Relaxed point defects in MgBe3Se4 (P-4m2)

Each is one defect in a periodic cell, named by the atoms that it adds and removes. Nearby atoms may have rearranged, and its site needn't be the most stable one. Unless it was free, the lattice is the bulk crystal's, which may come from another functional.

As in place of one Se atom (AsBe24Mg8Se31, charge +1), loosely relaxed in r2SCAN:
64
Lattice="7.5037 7.5037 0 -7.5037 7.5037 0 0 0 10.9355" pbc="T T T"
Mg 0.012 7.312 0.001
Mg -3.742 7.515 0.016
Mg 3.761 7.514 0.016
Mg -3.717 11.25 0
Mg 0.009 11.276 0.028
Mg 3.735 11.251 0.001
Se -0.007 9.268 1.643
Se -3.759 5.621 1.688
Se 3.744 5.62 1.687
Se -3.745 9.393 1.7
Se 3.725 9.392 1.7
Se -0.006 13.292 1.655
Se -0.008 5.078 1.768
As -0.012 2.286 1.87
Be -5.64 5.665 2.939
Be 5.621 5.666 2.939
Be -1.87 9.359 2.927
Be 1.85 9.359 2.928
Be -1.961 1.967 3.005
Be 1.934 1.969 3.005
Be -1.967 5.534 3.012
Be 1.947 5.532 3.011
Se -5.638 7.538 4.192
Se -1.855 7.467 4.17
Se 1.845 7.468 4.17
Se 5.628 7.54 4.191
Se -1.845 11.263 4.175
Se 1.837 11.262 4.178
Se -1.951 3.759 4.332
Se 1.941 3.759 4.333
Be -3.747 7.505 5.441
Be 3.736 7.504 5.441
Be -0.006 0.016 5.464
Be -0.007 3.76 5.527
Be -0.007 7.494 5.465
Be -3.671 11.265 5.514
Be -0.007 11.262 5.469
Be 3.659 11.264 5.516
Se 0.004 1.873 6.734
Se 0.004 5.644 6.74
Se -3.792 5.659 6.723
Se 3.802 5.659 6.723
Se -3.686 9.359 6.716
Se 0.004 9.372 6.723
Se 3.695 9.358 6.716
Se 0.004 13.147 6.723
Be -5.577 9.368 7.94
Be 5.583 9.368 7.942
Be -1.905 5.656 7.958
Be 1.911 5.655 7.957
Be -1.84 9.373 8.019
Be 1.846 9.373 8.019
Be -1.848 13.146 8.009
Be 1.854 13.147 8.009
Se 1.996 3.757 9.144
Se -1.973 3.757 9.151
Se -5.6 7.542 9.246
Se 5.623 7.541 9.25
Se -1.862 7.475 9.272
Se 1.883 7.475 9.269
Se -1.839 11.264 9.253
Se 1.859 11.264 9.252
Mg 0.016 3.572 10.535
Mg 0.014 0.187 10.881

As in place of one Se atom (AsBe24Mg8Se31, charge +3), loosely relaxed in r2SCAN:
64
Lattice="7.5037 7.5037 0 -7.5037 7.5037 0 0 0 10.9355" pbc="T T T"
Mg -3.731 3.773 0.002
Mg 0.031 7.51 0
Mg 3.769 7.476 0.004
Mg 0.03 11.246 0.002
Se -0.005 1.874 1.704
Se -0.039 5.605 1.678
Se 3.688 5.585 1.701
Se -3.817 5.668 1.695
Se -3.794 9.377 1.728
Se -0.006 9.375 1.694
Se 3.729 9.376 1.667
Se -0.035 13.156 1.675
Be 1.818 6.056 2.664
Be 1.82 12.691 2.656
Be 1.841 1.877 2.918
Be 5.579 5.59 2.931
Be -1.929 5.662 2.932
Be -1.884 9.383 2.934
Be 1.858 9.379 2.927
Be 5.596 9.378 2.891
Se -1.962 3.763 4.146
Se 5.541 7.489 4.147
Se -1.868 7.507 4.188
Se 1.857 7.527 4.23
Se 1.86 11.232 4.231
Se -1.869 11.255 4.195
Se 1.831 3.523 4.514
Se -5.678 7.746 4.526
Be -0.174 4.077 5.272
Be -0.173 14.677 5.27
Be -3.765 3.783 5.483
Be -0.025 7.53 5.475
Be 3.736 7.472 5.481
Be -0.023 11.223 5.475
Be -3.591 7.519 5.587
Be -3.592 11.241 5.591
As 0.799 1.887 6.122
Se -3.738 5.625 6.739
Se 3.772 5.633 6.741
Se 0.072 9.377 6.749
Se 3.742 9.379 6.699
Se -0.019 5.643 6.755
Se -3.437 9.379 6.793
Se -0.02 13.112 6.751
Be -5.289 9.384 7.931
Be -5.605 5.632 7.997
Be -1.901 5.635 8.018
Be 1.903 5.624 7.997
Be 5.606 5.619 8.021
Be 1.892 9.381 8.019
Be -1.689 9.38 8.106
Be 5.155 9.379 8.307
Se -1.837 3.735 9.241
Se 1.895 3.713 9.166
Se -5.609 7.547 9.161
Se 1.906 7.488 9.244
Se 5.66 7.518 9.244
Se 1.906 11.274 9.247
Se -1.847 7.477 9.292
Se -1.848 11.281 9.295
Mg 0.065 3.714 10.909
Mg -7.438 7.541 10.906
Mg -3.773 7.54 10.908
Mg -3.77 11.218 10.913

As in place of one Se atom (AsBe24Mg8Se31, charge +2, atomic moments summing to 0.6 μB), loosely relaxed in r2SCAN:
64
Lattice="7.5037 7.5037 0 -7.5037 7.5037 0 0 0 10.9355" pbc="T T T"
Mg -3.758 11.209 0.018
Mg 0.022 11.252 0.009
Se -0.016 1.882 1.704
Se -3.768 5.618 1.704
Se -0.027 5.623 1.681
Se 3.736 5.602 1.663
Se -3.806 9.337 1.724
Se -0.022 9.373 1.692
Se 3.735 9.372 1.668
Se -0.001 13.159 1.689
Be 1.853 12.676 2.656
Be 1.861 5.714 2.887
Be 1.857 9.347 2.919
Be -1.903 9.372 2.931
Be 5.598 9.37 2.917
Be -1.918 13.086 2.92
Be 1.833 2.013 2.959
Be -1.874 5.631 2.957
Se -1.872 3.724 4.21
Se 1.924 3.863 4.186
Se -1.903 7.499 4.209
Se 1.839 7.509 4.2
Se 5.518 7.463 4.153
Se -1.861 11.244 4.186
Se 1.873 11.21 4.223
Se -5.762 7.927 4.593
Be 0.039 3.876 5.358
Be -3.736 3.778 5.467
Be 7.229 7.318 5.462
Be -0.023 7.506 5.463
Be 3.695 7.471 5.459
Be -0.029 11.22 5.465
Be -3.693 11.292 5.475
Be -3.69 7.578 5.574
As 0.522 1.729 6.344
Se -3.764 5.64 6.712
Se 0.008 5.613 6.734
Se 3.755 5.633 6.738
Se 0.029 9.364 6.738
Se 3.721 9.373 6.695
Se -3.55 9.441 6.769
Se -0.031 13.07 6.752
Be -1.893 5.63 7.962
Be 1.89 5.624 8.003
Be -5.392 9.42 7.965
Be 1.861 9.378 8.003
Be -1.905 13.091 8.013
Be 1.879 13.122 7.989
Be -1.768 9.388 8.065
Be 5.195 9.342 8.249
Se -1.837 3.717 9.192
Se 1.894 3.739 9.234
Se -5.604 7.523 9.184
Se 1.897 7.503 9.24
Se 5.667 7.496 9.238
Se 1.899 11.258 9.25
Se -1.856 7.47 9.259
Se -1.86 11.258 9.3
Mg -3.715 3.745 10.916
Mg 0.024 3.736 10.932
Mg -7.437 7.544 10.924
Mg -3.751 7.507 10.925
Mg 0.025 7.504 10.933
Mg 3.764 7.477 10.933

As in place of one Se atom (AsBe48Mg16Se63, charge -1), relaxed in r2SCAN:
128
Lattice="-15.0074 0 0 0 -15.0074 0 -7.5037 -7.5037 10.9355" pbc="T T T"
Mg -15.011 -14.96 0.039
Mg -11.292 -14.992 0.013
Mg -7.507 -15.006 0.007
Mg -3.722 -14.991 0.014
Mg -15.011 -11.315 0.042
Mg -11.292 -11.279 0.014
Mg -7.507 -11.266 0.007
Mg -3.723 -11.279 0.015
Mg -11.266 -7.514 0.002
Mg -7.508 -7.511 0.001
Mg -3.75 -7.515 0.002
Mg -0.005 -7.512 0.001
Mg -7.508 -3.753 0.002
Mg -0.004 -3.754 0
Mg -11.266 -3.749 0.002
Mg -3.75 -3.749 0.002
As -15.005 -13.141 1.685
Se -11.228 -13.137 1.698
Se -7.5 -13.137 1.692
Se -3.772 -13.137 1.7
Se -15.004 -9.36 1.682
Se -11.257 -9.387 1.685
Se -7.5 -9.385 1.687
Se -3.743 -9.387 1.686
Se -15.004 -5.634 1.679
Se -11.255 -5.633 1.681
Se -7.5 -5.634 1.684
Se -3.745 -5.633 1.681
Se -15.004 -1.909 1.681
Se -11.257 -1.879 1.684
Se -7.5 -1.882 1.687
Se -3.743 -1.879 1.685
Be -16.863 -16.875 2.943
Be -13.144 -16.875 2.942
Be -9.383 -16.879 2.937
Be -5.616 -16.879 2.938
Be -16.817 -13.13 2.885
Be -13.19 -13.13 2.882
Be -9.377 -13.131 2.934
Be -5.622 -13.131 2.934
Be -16.863 -9.386 2.943
Be -13.143 -9.386 2.943
Be -9.382 -9.383 2.938
Be -5.617 -9.383 2.938
Be -16.873 -5.627 2.942
Be -13.133 -5.627 2.942
Be -9.38 -5.627 2.938
Be -5.619 -5.627 2.938
Se -16.889 -15.013 4.211
Se -13.126 -15.013 4.21
Se -9.381 -15.011 4.21
Se -5.627 -15.011 4.211
Se -16.889 -11.251 4.211
Se -13.126 -11.251 4.21
Se -9.381 -11.254 4.21
Se -5.627 -11.254 4.21
Se -16.882 -7.501 4.21
Se -13.132 -7.501 4.21
Se -9.383 -7.504 4.206
Se -5.624 -7.503 4.207
Se -16.882 -3.756 4.21
Se -13.132 -3.756 4.209
Se -9.382 -3.753 4.206
Se -5.625 -3.754 4.206
Be -18.752 -18.76 5.475
Be -15.006 -18.761 5.476
Be -11.26 -18.76 5.475
Be -7.502 -18.758 5.47
Be -18.743 -15.014 5.465
Be -15.006 -15.011 5.453
Be -11.27 -15.014 5.465
Be -7.503 -15.009 5.467
Be -7.503 -11.252 5.466
Be -18.743 -11.247 5.465
Be -15.006 -11.248 5.454
Be -11.27 -11.247 5.465
Be -18.752 -7.499 5.475
Be -15.006 -7.498 5.477
Be -11.26 -7.499 5.475
Be -7.502 -7.501 5.47
Se -18.759 -16.886 6.736
Se -15.007 -16.888 6.74
Se -11.256 -16.886 6.736
Se -7.504 -16.883 6.73
Se -18.758 -13.131 6.731
Se -15.008 -13.13 6.727
Se -11.258 -13.131 6.73
Se -7.504 -13.131 6.732
Se -18.759 -9.377 6.736
Se -15.007 -9.374 6.74
Se -11.256 -9.377 6.736
Se -7.504 -9.381 6.729
Se -18.761 -5.627 6.739
Se -15.007 -5.626 6.748
Se -11.253 -5.627 6.739
Se -7.504 -5.627 6.73
Be -16.883 -16.887 8.004
Be -13.13 -16.887 8.004
Be -9.381 -16.89 8
Be -5.624 -16.89 8
Be -16.879 -13.127 7.993
Be -13.133 -13.127 7.993
Be -9.384 -13.128 7.998
Be -5.622 -13.128 7.998
Be -16.883 -9.367 8.004
Be -13.13 -9.367 8.004
Be -9.381 -9.366 7.999
Be -5.624 -9.366 8
Be -16.887 -5.623 8.013
Be -13.125 -5.623 8.013
Be -9.374 -5.623 8.014
Be -5.631 -5.623 8.013
Se -20.651 -18.746 9.245
Se -9.373 -18.746 9.246
Se -20.651 -7.511 9.243
Se -9.373 -7.512 9.245
Se -16.899 -18.756 9.27
Se -13.124 -18.756 9.271
Se -20.642 -15.004 9.251
Se -16.89 -15.004 9.256
Se -13.135 -15.004 9.256
Se -9.383 -15.004 9.251
Se -20.642 -11.253 9.25
Se -16.89 -11.252 9.256
Se -13.135 -11.252 9.256
Se -9.383 -11.253 9.25
Se -16.899 -7.5 9.27
Se -13.124 -7.5 9.27

As in place of one Se atom (AsBe48Mg16Se63, atomic moments summing to 0.5 μB), relaxed in r2SCAN:
128
Lattice="-15.0074 0 0 0 -15.0074 0 -7.5037 -7.5037 10.9355" pbc="T T T"
Mg -11.258 -15.001 0.002
Mg -3.759 -15.001 0.002
Mg -11.26 -11.271 0.001
Mg -3.757 -11.271 0.002
Mg -15.012 -7.56 0.018
Mg -11.259 -7.513 0
Mg -3.758 -7.513 0
Mg -11.259 -3.752 0
Mg -7.509 -3.753 -0.001
Mg -3.759 -3.752 0
Mg -15.012 -3.7 0.019
Se -11.23 -13.137 1.691
Se -7.502 -13.137 1.68
Se -3.773 -13.137 1.691
Se -15.006 -9.497 1.67
Se -11.252 -9.391 1.676
Se -7.502 -9.387 1.678
Se -3.752 -9.391 1.676
Se -15.006 -5.631 1.656
Se -11.251 -5.633 1.675
Se -7.502 -5.633 1.676
Se -3.752 -5.633 1.674
Se -11.252 -1.875 1.675
Se -7.502 -1.879 1.678
Se -3.752 -1.876 1.676
Se -15.006 -1.762 1.668
As -15.005 -13.132 1.808
Be -16.889 -16.859 2.934
Be -13.12 -16.858 2.934
Be -9.376 -16.876 2.934
Be -5.626 -16.877 2.934
Be -9.367 -13.132 2.937
Be -5.635 -13.132 2.937
Be -16.889 -9.404 2.934
Be -13.121 -9.404 2.934
Be -9.376 -9.387 2.934
Be -5.627 -9.386 2.934
Be -16.879 -5.628 2.92
Be -13.131 -5.627 2.92
Be -9.376 -5.628 2.931
Be -5.625 -5.628 2.931
Be -16.904 -13.135 2.96
Be -13.103 -13.135 2.959
Se -16.896 -15.016 4.229
Se -13.116 -15.015 4.229
Se -9.371 -15.008 4.212
Se -5.63 -15.008 4.211
Se -16.894 -11.252 4.227
Se -13.117 -11.252 4.227
Se -9.372 -11.258 4.212
Se -5.63 -11.257 4.211
Se -16.87 -7.511 4.183
Se -13.139 -7.51 4.182
Se -9.38 -7.509 4.195
Se -5.622 -7.508 4.196
Se -5.623 -3.75 4.195
Se -16.871 -3.747 4.182
Se -13.139 -3.747 4.183
Se -9.379 -3.75 4.195
Be -18.765 -15.006 5.482
Be -15.005 -15.007 5.479
Be -11.243 -15.006 5.481
Be -7.5 -15.008 5.476
Be -18.765 -11.253 5.481
Be -15.005 -11.253 5.478
Be -11.243 -11.253 5.48
Be -7.5 -11.25 5.476
Be -15.004 -7.503 5.461
Be -11.259 -7.509 5.451
Be -7.5 -7.499 5.457
Be -3.741 -7.508 5.452
Be -7.5 -3.751 5.456
Be -15.004 -3.749 5.46
Be -11.259 -3.743 5.451
Be -3.742 -3.744 5.452
Se -18.763 -16.886 6.732
Se -15.01 -16.89 6.736
Se -11.257 -16.886 6.732
Se -7.507 -16.891 6.73
Se -18.774 -13.13 6.747
Se -15.011 -13.13 6.742
Se -11.248 -13.13 6.747
Se -7.508 -13.13 6.74
Se -18.764 -9.375 6.732
Se -15.01 -9.372 6.736
Se -11.257 -9.376 6.732
Se -7.507 -9.37 6.731
Se -18.747 -5.627 6.704
Se -15.01 -5.627 6.724
Se -11.273 -5.627 6.703
Se -7.506 -5.626 6.72
Be -16.886 -16.885 8.002
Be -13.131 -16.885 8.002
Be -9.383 -16.878 7.995
Be -5.628 -16.878 7.995
Be -16.889 -13.127 8.005
Be -13.129 -13.128 8.005
Be -9.373 -13.127 8.017
Be -5.638 -13.127 8.017
Be -16.886 -9.371 8.002
Be -13.131 -9.371 8.002
Be -9.382 -9.376 7.996
Be -5.629 -9.377 7.996
Be -16.883 -5.624 7.992
Be -13.134 -5.624 7.993
Be -9.398 -5.622 7.966
Be -5.612 -5.622 7.967
Se -20.616 -18.764 9.226
Se -9.405 -18.764 9.225
Se -20.614 -7.491 9.226
Se -9.406 -7.49 9.226
Se -16.884 -18.762 9.254
Se -13.137 -18.762 9.254
Se -20.644 -15.012 9.265
Se -16.887 -15.007 9.255
Se -13.135 -15.008 9.255
Se -9.378 -15.012 9.265
Se -20.644 -11.244 9.266
Se -16.887 -11.249 9.255
Se -13.135 -11.249 9.255
Se -9.377 -11.243 9.266
Se -16.884 -7.496 9.253
Se -13.138 -7.496 9.253
Mg -7.508 -22.395 10.851
Mg -7.508 -18.879 10.853
Mg -15.012 -18.767 10.934
Mg -15.013 -15.015 10.934
Mg -15.012 -7.505 10.933
